Relaxed surfaces of WV7O16 (Fmmm)

Miller indices refer to the conventional cell with roughly a = 12.9 Å, b = 12.9 Å, c = 5.8 Å. A slab's termination, or an adsorbate's site, needn't be the most stable one. Unless it was free, the lattice is the bulk crystal's, which may come from another functional.

A (010) slab (32 O, 14 V and 2 W atoms, net moment 18 μB), relaxed in r2SCAN with the first 20 atoms held:
48
Lattice="5.7411 0 0 -2.8705 6.4467 0 0 0 27.086" pbc="T T F"
V 0 0 11.919
W 2.871 0 11.919
O 0 1.906 11.919
O 2.871 1.917 11.919
V -1.435 3.223 11.919
V 1.435 3.223 11.919
O 0 4.53 11.919
O 2.871 4.541 11.919
O 1.48 0 13.217
O 4.261 0 13.217
O -1.435 3.223 13.869
O 1.435 3.223 13.869
V 1.435 0 15.168
V 4.306 0 15.168
O 0 1.278 15.154
O 2.871 1.278 15.182
V 0 3.223 15.168
V 2.871 3.223 15.168
O 0 5.169 15.182
O 2.871 5.169 15.154
O -1.435 3.223 7.489
O 1.435 3.223 7.489
O 0 1.224 8.469
O 2.871 1.205 8.462
V 0 3.234 8.541
V 2.871 3.213 8.541
O 0 5.242 8.462
O 2.871 5.223 8.469
V 1.421 0 8.776
V 4.32 0 8.776
O -1.435 3.223 9.947
O 1.435 3.223 9.947
O 1.459 0 10.565
O 4.282 0 10.565
O -1.435 3.223 16.536
O 1.435 3.223 16.536
O 1.395 0 17.202
O 4.346 0 17.202
V -1.435 3.223 18.255
V 1.435 3.223 18.255
V 2.871 0 18.443
O 0 1.985 18.628
O 2.871 2.001 18.644
O 0 4.446 18.644
O 2.871 4.462 18.628
W 0 0 18.701
O 1.42 0 19.78
O 4.321 0 19.78

A (100) slab (64 O, 28 V and 4 W atoms, net moment 36 μB), relaxed in r2SCAN with the first 40 atoms held:
96
Lattice="7.1049 0 0 2.4659 10.5033 0 0 0 27.0054" pbc="T T F"
V 0 0 11.911
V 3.552 0 11.911
O 5.32 0.829 11.911
O 0.59 1.878 11.911
V 2.393 2.626 11.911
W 5.945 2.626 11.911
O 4.196 3.374 11.911
O 6.571 4.423 11.911
V 1.233 5.252 11.911
V 4.785 5.252 11.911
O 3 6.081 11.911
O 5.375 7.13 11.911
W 3.626 7.877 11.911
V 7.178 7.877 11.911
O 8.981 8.625 11.911
O 4.251 9.674 11.911
O 2.96 1.307 13.189
O 1.826 3.944 13.189
O 7.745 6.559 13.189
O 6.611 9.196 13.189
O 0 0 13.817
O 5.945 2.626 13.828
O 4.785 5.252 13.817
O 3.626 7.877 13.828
O 4.741 0.525 15.134
V 2.973 1.313 15.134
V 6.525 1.313 15.134
O 1.204 2.101 15.134
O 3.581 3.151 15.134
V 1.813 3.939 15.134
V 5.365 3.939 15.134
O 7.15 4.727 15.134
O 2.421 5.777 15.134
V 4.206 6.565 15.134
V 7.758 6.565 15.134
O 5.99 7.353 15.134
O 8.366 8.402 15.134
V 3.046 9.19 15.134
V 6.598 9.19 15.134
O 4.83 9.978 15.134
O 4.789 5.245 7.446
O 2.469 10.496 7.446
O 5.945 2.624 7.496
O 3.625 7.876 7.496
O 4.667 0.497 8.482
V 6.514 1.338 8.501
O 1.274 2.137 8.482
O 3.514 3.126 8.494
V 5.335 4.008 8.513
O 7.213 4.759 8.494
O 2.348 5.748 8.482
V 4.194 6.589 8.501
O 6.06 7.388 8.482
O 8.3 8.377 8.494
V 3.015 9.259 8.513
O 4.893 10.011 8.494
V 2.969 1.316 8.832
V 1.813 3.943 8.832
V 7.754 6.567 8.832
V 6.598 9.195 8.832
O 4.788 5.246 9.945
O 2.468 10.498 9.945
O 5.947 2.622 9.982
O 3.627 7.874 9.982
O 2.958 1.309 10.569
O 1.825 3.947 10.569
O 7.743 6.561 10.569
O 6.611 9.199 10.569
O 5.949 2.617 16.511
O 4.788 5.245 16.504
O 3.629 7.869 16.511
O 2.469 10.497 16.504
O 2.968 1.345 17.147
O 1.792 3.963 17.147
O 7.754 6.597 17.147
O 6.577 9.215 17.147
V 5.96 2.593 18.267
W 4.801 5.215 18.274
V 3.64 7.845 18.267
W 2.482 10.467 18.274
V 2.408 2.578 18.542
V 1.258 5.208 18.543
V 7.194 7.83 18.542
V 6.043 10.459 18.543
O 5.441 0.731 18.68
O 0.58 1.722 18.68
O 4.236 3.453 18.673
O 6.484 4.446 18.673
O 3.121 5.983 18.68
O 5.366 6.974 18.68
O 9.022 8.705 18.673
O 4.165 9.698 18.673
O 3.027 1.243 19.61
O 1.827 3.852 19.61
O 7.813 6.495 19.61
O 6.613 9.103 19.61
